Relaxed structures: Pbcn W2C(010) on F-43m BN(110)

3 cells of W2C(010) on 8 of BN(110), with [001] along [1-10]; the film is strained by +2.3% and −1.7% in the plane and −0.5% along its normal. The learned potential PET-MAD placed the film on the substrate, for up to three pairs of terminations. DFT then relaxed up to 6 Å on each side of the interface, with the rest of the substrate held and the rest of the film rigid, and the same atoms of each slab alone.

The strained slab of Pbcn W2C(010) alone (24 C and 48 W atoms), relaxed in r2SCAN+rVV10:
72
Lattice="5.1061 0 0 0 14.4423 0 0 0 24" pbc="T T F"
C 2.541 1.157 6.556
C 2.541 5.972 6.556
C 2.541 10.786 6.556
W 0.84 0.197 6.853
W 4.241 2.118 6.853
W 0.84 5.012 6.853
W 4.241 6.932 6.853
W 0.84 9.826 6.853
W 4.241 11.746 6.853
C 5.094 3.565 8.148
C 5.094 8.379 8.148
C 5.094 13.193 8.148
W 3.414 0 8.261
W 1.667 2.316 8.261
W 3.414 4.814 8.261
W 1.667 7.13 8.261
W 3.414 9.628 8.261
W 1.667 11.944 8.261
W 4.236 2.341 9.715
C 2.541 3.565 9.727
W 0.845 4.788 9.714
W 4.236 7.155 9.715
C 2.541 8.379 9.727
W 0.845 9.602 9.714
W 4.236 11.969 9.715
C 2.541 13.193 9.727
W 0.845 14.416 9.714
W 1.678 2.385 11.241
W 3.403 4.744 11.242
W 1.678 7.199 11.241
W 3.403 9.559 11.242
W 1.678 12.013 11.241
W 3.403 14.373 11.242
C 5.094 1.157 11.265
C 5.094 5.971 11.265
C 5.094 10.785 11.265
C 2.541 1.158 12.722
C 2.541 5.972 12.722
C 2.541 10.786 12.722
W 4.24 2.401 12.756
W 0.841 4.728 12.758
W 4.24 7.216 12.756
W 0.841 9.542 12.758
W 4.24 12.03 12.756
W 0.841 14.356 12.758
W 1.69 2.331 14.254
C 5.092 3.566 14.275
W 3.388 4.796 14.257
W 1.69 7.145 14.254
C 5.092 8.38 14.275
W 3.388 9.61 14.257
W 1.69 11.959 14.254
C 5.092 13.194 14.275
W 3.388 14.424 14.257
W 4.232 2.339 15.77
C 2.539 3.562 15.781
W 0.85 4.791 15.77
W 4.232 7.153 15.77
C 2.539 8.376 15.781
W 0.85 9.605 15.77
W 4.232 11.967 15.77
C 2.539 13.191 15.781
W 0.85 14.419 15.77
W 3.422 0.145 17.101
W 1.661 2.171 17.102
W 3.422 4.959 17.101
W 1.661 6.985 17.102
W 3.422 9.773 17.101
W 1.661 11.799 17.102
C 5.093 1.16 17.398
C 5.093 5.974 17.398
C 5.093 10.788 17.398

The strained slab of Pbcn W2C(010) alone (24 C and 48 W atoms), relaxed in r2SCAN+rVV10:
72
Lattice="5.1061 0 0 0 14.4423 0 0 0 24" pbc="T T F"
C 2.524 1.009 6.626
C 2.524 5.822 6.625
C 2.524 10.637 6.626
W 0.983 2.296 6.969
W 4.065 4.535 6.969
W 0.984 7.11 6.969
W 4.065 9.349 6.969
W 0.983 11.925 6.969
W 4.065 14.163 6.969
C 5.077 1.008 8.164
W 3.398 2.301 8.156
W 1.65 4.531 8.156
C 5.077 5.823 8.164
W 3.398 7.115 8.156
W 1.649 9.345 8.156
C 5.077 10.637 8.164
W 3.398 11.929 8.156
W 1.65 14.159 8.156
C 2.524 3.416 9.727
C 2.524 8.23 9.727
C 2.524 13.044 9.727
W 0.809 2.144 9.769
W 4.239 4.687 9.77
W 0.809 6.958 9.769
W 4.239 9.502 9.77
W 0.809 11.773 9.769
W 4.239 14.316 9.77
W 3.358 2.187 11.246
C 5.077 3.415 11.211
W 1.69 4.645 11.247
W 3.358 7.001 11.246
C 5.077 8.229 11.21
W 1.69 9.459 11.247
W 3.358 11.815 11.246
C 5.077 13.043 11.21
W 1.69 14.273 11.247
C 2.523 1.01 12.779
W 0.817 2.254 12.765
W 4.231 4.579 12.761
C 2.523 5.824 12.779
W 0.817 7.068 12.765
W 4.231 9.393 12.761
C 2.523 10.638 12.779
W 0.817 11.883 12.765
W 4.231 14.207 12.761
C 5.078 1.008 14.238
W 3.362 2.256 14.242
W 1.686 4.573 14.24
C 5.078 5.822 14.238
W 3.362 7.07 14.242
W 1.686 9.388 14.24
C 5.078 10.636 14.238
W 3.362 11.884 14.242
W 1.686 14.202 14.24
W 0.85 2.12 15.821
C 2.526 3.417 15.822
W 4.203 4.709 15.819
W 0.85 6.934 15.821
C 2.526 8.231 15.822
W 4.203 9.523 15.819
W 0.85 11.748 15.821
C 2.526 13.045 15.822
W 4.203 14.337 15.819
W 3.542 2.123 17.033
W 1.514 4.707 17.036
W 3.542 6.938 17.033
W 1.514 9.522 17.036
W 3.542 11.752 17.033
W 1.514 14.336 17.036
C 5.076 3.419 17.378
C 5.076 8.233 17.378
C 5.076 13.047 17.378
